Relaxed structures: Fm-3m PrH2(111) on Pmc21 AlGaN2(010) [wurtzite (10-10)]

7 cells of PrH2(111) on 6 of AlGaN2(010), with [12-3] along [001]; the film is strained by +5.0% and −1.8% in the plane and −0.6% along its normal. The learned potential PET-MAD placed the film on the substrate, for up to three pairs of terminations. DFT then relaxed up to 6 Å on each side of the interface, with the rest of the substrate held and the rest of the film rigid, and the same atoms of each slab alone.

The interface (48 Al, 48 Ga, 56 H, 96 N and 28 Pr atoms), relaxed in r2SCAN+rVV10:
276
Lattice="0 10.1755 0 -9.4244 -5.0877 0 0 0 46.08" pbc="T T F"
N -6.283 -3.123 6.612
N -6.283 1.965 6.612
N -3.141 1.965 6.612
N 0 1.965 6.612
N -3.141 7.052 6.612
N 0 7.052 6.612
Ga -6.283 0.17 6.825
Ga -3.142 0.17 6.825
Ga 0 0.17 6.825
Ga -6.283 5.258 6.825
Ga -3.142 5.258 6.825
Ga 0 5.258 6.825
Al -7.853 -2.557 7.374
Al -7.853 2.531 7.374
Al -4.711 2.531 7.374
Al -1.57 2.531 7.374
Al -4.711 7.619 7.374
Al -1.57 7.619 7.374
N -7.853 -0.666 7.481
N -4.712 -0.666 7.481
N -1.57 -0.666 7.481
N -7.853 4.422 7.481
N -4.712 4.422 7.481
N -1.57 4.422 7.481
N -7.854 -3.193 9.216
N -7.854 1.895 9.216
N -4.713 1.895 9.216
N -1.571 1.895 9.216
N -4.713 6.983 9.216
N -1.571 6.983 9.216
Al -7.854 0.012 9.3
Al -4.712 0.012 9.3
Al -1.571 0.012 9.3
Al -7.854 5.1 9.3
Al -4.712 5.1 9.3
Al -1.571 5.1 9.3
Ga -6.283 -2.558 10.144
N -6.283 -0.589 10.125
N -3.142 -0.589 10.125
Ga -6.283 2.53 10.144
Ga -3.142 2.53 10.144
Ga 0 2.53 10.144
N -6.283 4.499 10.125
N -3.142 4.499 10.125
N 0 4.499 10.125
Ga -3.142 7.618 10.144
Ga 0 7.618 10.144
N 0 9.587 10.125
N -6.283 -3.124 12.012
Ga -6.283 0.002 11.983
Ga -3.141 0.002 11.983
Ga 0 0.002 11.983
N -6.283 1.963 12.012
N -3.141 1.963 12.012
N 0 1.963 12.012
Ga -6.283 5.09 11.983
Ga -3.141 5.09 11.983
Ga 0 5.09 11.983
N -3.141 7.051 12.012
N 0 7.051 12.012
Al -7.854 -2.544 12.884
Al -4.712 -2.544 12.884
N -7.854 -0.655 12.922
N -4.712 -0.655 12.922
N -1.571 -0.655 12.922
Al -7.854 2.544 12.884
Al -4.712 2.544 12.884
Al -1.571 2.544 12.884
N -7.854 4.433 12.922
N -4.712 4.433 12.922
N -1.571 4.433 12.922
Al -1.571 7.632 12.884
N -7.854 -3.199 14.65
N -7.854 1.889 14.65
N -4.712 1.889 14.65
N -1.571 1.889 14.65
N -4.712 6.976 14.65
N -1.571 6.977 14.65
Al -7.854 0 14.687
Al -4.712 0 14.687
Al -1.571 0 14.687
Al -7.854 5.088 14.687
Al -4.712 5.088 14.687
Al -1.571 5.088 14.687
Ga -6.283 -2.542 15.588
N -6.283 -0.58 15.559
N -3.141 -0.58 15.559
Ga -6.283 2.546 15.588
Ga -3.141 2.546 15.588
Ga 0 2.546 15.588
N -6.283 4.507 15.559
N -3.141 4.507 15.559
N 0 4.507 15.559
Ga -3.141 7.634 15.588
Ga 0 7.634 15.588
N 0 9.595 15.559
N -6.283 -3.124 17.447
Ga -6.283 0.002 17.418
Ga -3.141 0.002 17.418
Ga 0 0.002 17.418
N -6.283 1.963 17.447
N -3.141 1.963 17.447
N 0 1.963 17.447
Ga -6.283 5.09 17.418
Ga -3.141 5.09 17.418
Ga 0 5.09 17.418
N -3.141 7.051 17.447
N 0 7.051 17.447
Al -7.854 -2.544 18.32
Al -4.712 -2.544 18.32
Al -7.854 2.544 18.32
Al -4.712 2.544 18.32
Al -1.571 2.544 18.32
Al -1.571 7.632 18.32
N -7.854 -0.655 18.357
N -4.712 -0.655 18.357
N -1.571 -0.655 18.357
N -7.854 4.433 18.357
N -4.712 4.433 18.357
N -1.571 4.433 18.357
N -7.854 -3.199 20.085
Al -7.854 0 20.122
Al -4.712 0 20.122
Al -1.571 0 20.122
N -7.854 1.889 20.085
N -4.712 1.889 20.085
N -1.571 1.889 20.085
Al -7.854 5.088 20.122
Al -4.712 5.088 20.122
Al -1.571 5.088 20.122
N -4.712 6.976 20.085
N -1.571 6.977 20.085
Ga -6.283 -2.542 21.023
N -6.283 -0.58 20.994
N -3.141 -0.58 20.994
Ga -6.283 2.546 21.023
Ga -3.141 2.546 21.023
Ga 0 2.546 21.023
N -6.283 4.507 20.994
N -3.141 4.507 20.994
N 0 4.507 20.994
Ga -3.141 7.634 21.023
Ga 0 7.634 21.023
N 0 9.595 20.994
Ga -9.417 -5.084 22.844
Ga -0.013 5.081 22.849
N -0.019 7.037 22.846
N -9.414 -3.129 22.882
N -6.254 -3.136 22.893
Ga -6.282 -0.021 22.856
Ga -3.139 -0.01 22.861
N -6.28 1.947 22.857
N -3.14 1.961 22.877
Ga -6.257 5.09 22.859
Ga -3.146 5.096 22.873
N -3.143 7.05 22.886
Al -7.825 -2.562 23.739
Al -7.873 2.531 23.667
Al -4.721 2.552 23.71
Al -1.568 2.555 23.725
Al -1.567 7.644 23.74
N -7.872 -0.68 23.771
N -4.711 -0.67 23.781
N -1.546 -0.642 23.783
N -7.835 4.412 23.764
N -1.577 4.44 23.815
Al -4.691 7.615 23.813
N -4.712 4.441 23.86
N -7.898 1.852 25.387
N -7.819 -3.273 25.508
Al -7.892 -0.03 25.544
N -4.745 1.871 25.465
N -1.57 1.891 25.506
Al -7.832 5.004 25.538
N -1.543 7.002 25.486
Al -4.734 -0.042 25.561
Al -1.523 -0.011 25.572
Al -1.568 5.127 25.602
N -4.651 6.964 25.622
Al -4.691 5.067 25.697
Ga -9.381 -2.5 26.278
Ga -6.37 2.499 26.255
Ga -3.188 2.57 26.29
N -6.322 -0.595 26.377
N -3.124 -0.48 26.379
Ga -9.369 2.524 26.461
N -9.383 4.543 26.513
N -0.014 4.486 26.503
Ga -6.256 -2.568 26.555
N -6.305 4.421 26.608
N -3.095 4.478 26.561
Ga -3.002 7.726 26.583
H -6.531 1.692 27.719
H -9.421 -2.854 27.933
H -3.345 2.186 27.964
Pr -8.073 5.592 28.533
Pr -6.958 -0.613 28.713
Pr -2.965 -0.046 28.733
Pr -1.552 3.904 28.663
H -4.815 -1.359 28.828
Pr -4.396 6.606 28.985
Pr -5.5 3.081 29.07
Pr -0.617 7.523 29.264
H -2.18 5.931 29.356
H -0.776 -0.361 29.618
H -9.176 0.106 29.633
H -5.12 0.821 29.625
H -1.671 1.791 29.636
H -7.808 3.437 29.618
H -6.549 -2.746 29.743
H -3.678 4.298 29.694
H -6.123 5.136 29.732
H -2.794 8.075 29.85
H -8.281 -4.378 31.088
H -1.502 3.741 31.168
H -6.907 -0.681 31.272
H -2.945 0.022 31.32
H -4.273 6.577 31.323
H -5.55 2.961 31.352
H -0.159 7.27 31.529
Pr -1.084 1.437 31.928
Pr -6.554 -2.922 32.066
Pr -9.082 -0.032 32.083
Pr -5.13 0.735 32.085
Pr -7.763 3.599 32.116
Pr -3.687 4.362 32.139
Pr -2.469 8.015 32.181
H -8.71 -2.281 32.826
H -4.689 -1.501 32.844
H -3.247 2.135 32.833
H -0.592 9.424 32.83
H -7.314 1.407 32.883
H -5.958 5.045 32.851
H -1.906 5.769 32.858
H -6.421 -2.948 34.426
H -9.113 -0.041 34.426
H -5.074 0.686 34.426
H -1.035 1.413 34.426
H -7.767 3.593 34.426
H -3.728 4.32 34.426
H -2.382 7.954 34.426
Pr -8.634 -2.268 35.261
Pr -4.595 -1.541 35.261
Pr -7.288 1.366 35.261
Pr -3.249 2.093 35.261
Pr -5.941 5 35.261
Pr -1.903 5.727 35.261
Pr -0.556 9.361 35.261
H -6.812 -0.853 36.113
H -2.773 -0.127 36.113
H -5.466 2.781 36.113
H -1.427 3.507 36.113
H -8.159 5.688 36.113
H -4.12 6.415 36.113
H -0.081 7.142 36.113
H -8.639 -2.277 37.718
H -4.601 -1.55 37.718
H -7.293 1.357 37.718
H -3.254 2.084 37.718
H -5.947 4.991 37.718
H -1.908 5.718 37.718
H -0.561 9.352 37.718
Pr -6.809 -0.864 38.458
Pr -2.77 -0.137 38.458
Pr -5.463 2.77 38.458
Pr -1.424 3.497 38.458
Pr -8.156 5.678 38.458
Pr -4.117 6.404 38.458
Pr -0.078 7.131 38.458
H -6.341 -3.081 39.363
H -9.034 -0.174 39.363
H -4.995 0.553 39.363
H -0.956 1.28 39.363
H -7.688 3.461 39.363
H -3.648 4.187 39.363
H -2.302 7.822 39.363

The strained slab of Fm-3m PrH2(111) alone (56 H and 28 Pr atoms), relaxed in r2SCAN+rVV10:
84
Lattice="0 10.1755 0 -9.4244 -5.0877 0 0 0 25.6" pbc="T T F"
H -8.726 -2.035 7.227
H -4.687 -1.308 7.226
H -7.38 1.599 7.227
H -3.341 2.326 7.226
H -6.034 5.233 7.227
H -1.994 5.96 7.226
H -0.648 9.594 7.226
Pr -8.262 -4.244 8.152
Pr -6.915 -0.61 8.152
Pr -2.876 0.117 8.152
Pr -5.569 3.024 8.152
Pr -1.53 3.751 8.152
Pr -4.223 6.658 8.152
Pr -0.184 7.385 8.152
H -6.438 -2.837 8.803
H -9.13 0.071 8.803
H -5.091 0.797 8.803
H -1.052 1.524 8.803
H -7.784 3.705 8.803
H -3.745 4.432 8.803
H -2.399 8.066 8.803
H -8.238 -4.274 10.445
H -6.891 -0.64 10.445
H -2.852 0.087 10.445
H -5.545 2.994 10.445
H -1.506 3.721 10.445
H -4.199 6.628 10.445
H -0.159 7.355 10.445
Pr -6.415 -2.86 11.23
Pr -9.108 0.047 11.23
Pr -5.069 0.774 11.23
Pr -1.03 1.501 11.23
Pr -7.762 3.681 11.23
Pr -3.723 4.408 11.23
Pr -2.376 8.042 11.23
H -8.631 -2.173 12.042
H -4.592 -1.446 12.042
H -7.285 1.461 12.042
H -3.246 2.188 12.042
H -5.939 5.095 12.042
H -1.9 5.822 12.042
H -0.553 9.456 12.042
H -6.408 -2.882 13.601
H -9.101 0.025 13.601
H -5.062 0.752 13.601
H -1.023 1.479 13.601
H -7.754 3.659 13.601
H -3.716 4.386 13.601
H -2.369 8.02 13.601
Pr -8.622 -2.202 14.436
Pr -4.583 -1.475 14.436
Pr -7.275 1.432 14.436
Pr -3.236 2.159 14.436
Pr -5.929 5.066 14.436
Pr -1.89 5.793 14.436
Pr -0.544 9.427 14.436
H -6.8 -0.787 15.288
H -2.761 -0.061 15.288
H -5.454 2.847 15.288
H -1.415 3.573 15.288
H -8.146 5.754 15.288
H -4.107 6.481 15.288
H -0.068 7.208 15.288
H -8.627 -2.211 16.893
H -4.588 -1.485 16.893
H -7.281 1.423 16.893
H -3.242 2.15 16.893
H -5.934 5.057 16.893
H -1.895 5.784 16.893
H -0.549 9.418 16.893
Pr -6.797 -0.798 17.632
Pr -2.758 -0.071 17.632
Pr -5.451 2.836 17.632
Pr -1.412 3.563 17.632
Pr -8.143 5.744 17.632
Pr -4.104 6.47 17.632
Pr -0.065 7.197 17.632
H -6.329 -3.015 18.538
H -9.021 -0.108 18.538
H -4.982 0.619 18.538
H -0.943 1.346 18.538
H -7.675 3.527 18.538
H -3.636 4.253 18.538
H -2.29 7.887 18.538
